Relaxed structures from a DFT study of one Ca atom on free-standing monolayer h-BN with a single B vacancy whose 3 rim atoms are replaced by O

They can include metastable forms and reference structures, such as a clean host or a free molecule. Learned potentials proposed many of the starting structures, and made any amorphous part.

A slab (B35CaN33O3), relaxed in r2SCAN+rVV10:
72
Lattice="14.9964 0 0 -7.4982 12.9873 0 0 0 14" pbc="T T F"
O 1.153 1.867 5.734
Ca -0.196 0.375 6.133
B 1.435 2.258 6.98
N 1.258 3.64 7.517
O -6.154 12.218 7.541
N 2.49 1.427 7.716
B 13.773 2.116 7.706
B 0.002 4.299 7.72
B 2.521 0.01 7.763
N -1.264 3.57 7.805
B 2.474 4.33 7.799
N 7.473 10.16 7.83
B -6.233 10.843 7.781
O 6.096 12.211 7.79
B 3.716 2.151 7.932
N 3.731 3.603 7.901
N -0.017 5.75 7.92
B 7.476 8.685 7.941
N -5.016 10.102 7.943
B 6.183 10.826 7.914
N 12.477 1.417 7.951
N 11.23 3.592 8.046
B 4.97 4.322 8.018
B 12.495 4.299 7.959
N -2.518 5.752 7.997
N 2.481 5.772 7.976
N 4.981 5.774 8.032
N 9.975 5.769 8.044
B -1.263 6.468 8.003
B 1.226 6.477 7.994
B 3.724 6.484 8.044
B 6.228 6.496 8.036
B 8.726 6.496 8.026
B 11.233 6.478 8.03
N -3.772 7.929 8.039
N 6.232 7.953 8.01
N 8.721 7.951 7.971
B 9.98 8.654 7.99
B -3.759 10.822 8.031
N -3.764 12.261 8.023
B 4.929 12.972 8.005
B 4.979 0.002 8.132
N 4.973 1.44 8.12
B 11.227 2.152 8.077
N 6.226 3.607 8.106
N 8.726 3.606 8.136
B 7.474 4.328 8.104
B 9.981 4.321 8.081
N 7.478 5.776 8.051
N -1.272 7.919 8.087
N 1.224 7.924 8.107
N 3.726 7.932 8.105
B -2.518 8.645 8.085
B -0.025 8.643 8.137
B 2.469 8.643 8.145
B 4.97 8.648 8.071
N -2.522 10.092 8.119
N 4.965 10.095 8.077
N 7.471 1.441 8.224
N 9.971 1.437 8.187
B 6.218 2.164 8.158
B 8.72 2.163 8.19
N -0.028 10.09 8.209
N 2.468 10.089 8.208
B -1.274 10.816 8.19
B 1.216 10.813 8.237
B 3.706 10.81 8.166
N -1.276 12.259 8.219
N 3.704 12.254 8.181
B -0.032 12.985 8.247
B 2.456 12.986 8.226
N 1.217 12.258 8.266

A slab (B35CaN33O3), relaxed in r2SCAN+rVV10:
72
Lattice="14.9964 0 0 -7.4982 12.9873 0 0 0 14" pbc="T T F"
B 5.002 0.001 5.93
B 7.497 0.002 5.912
B 9.992 0.001 5.923
N 4.986 1.442 5.941
N 7.497 1.444 5.923
N 10.008 1.442 5.935
B 6.243 2.164 5.936
B 8.751 2.164 5.933
N -1.251 3.615 5.927
N 1.248 3.615 5.931
N 3.741 3.598 5.939
N 6.246 3.607 5.937
N 8.748 3.607 5.935
N 11.253 3.598 5.934
B -0.001 4.339 5.922
B 2.501 4.332 5.925
B 4.995 4.325 5.935
B 7.497 4.329 5.938
B 9.999 4.325 5.932
B 12.493 4.332 5.92
N -2.502 5.772 5.9
N -0.001 5.776 5.895
N 2.5 5.772 5.903
N 4.999 5.771 5.925
N 7.497 5.774 5.938
N 9.995 5.772 5.923
B -1.252 6.495 5.895
B 1.25 6.495 5.896
B 3.75 6.493 5.912
B 6.249 6.498 5.937
B 8.745 6.498 5.936
B 11.244 6.493 5.911
N -3.751 7.935 5.906
N -1.251 7.936 5.888
N 1.249 7.936 5.888
N 3.749 7.935 5.905
N 6.252 7.947 5.942
N 8.742 7.947 5.943
B -2.5 8.656 5.9
B -0.001 8.658 5.889
B 2.498 8.656 5.898
B 4.996 8.654 5.928
B 9.998 8.654 5.931
N -4.993 10.098 5.943
N -2.497 10.099 5.904
N -0.001 10.101 5.889
N 2.495 10.099 5.899
N 4.991 10.098 5.936
B -3.741 10.817 5.935
B -1.249 10.823 5.9
B 1.247 10.823 5.897
B 3.739 10.817 5.926
N -3.744 12.262 5.942
N -1.25 12.267 5.906
N 1.248 12.267 5.902
N 3.742 12.262 5.93
N 2.459 1.42 6.007
N 12.535 1.42 6.001
B -1.232 2.188 6.019
B 1.23 2.187 6.027
B 3.729 2.154 5.963
B 11.265 2.154 5.957
B 7.497 8.68 5.966
N 7.497 10.147 6.012
B -6.221 10.827 6.037
B 6.218 10.828 6.031
B -4.989 12.96 6.035
B 4.987 12.96 6.021
O -0.002 1.541 6.127
O 6.162 12.218 6.13
O -6.163 12.216 6.156
Ca 14.983 0.009 8.112
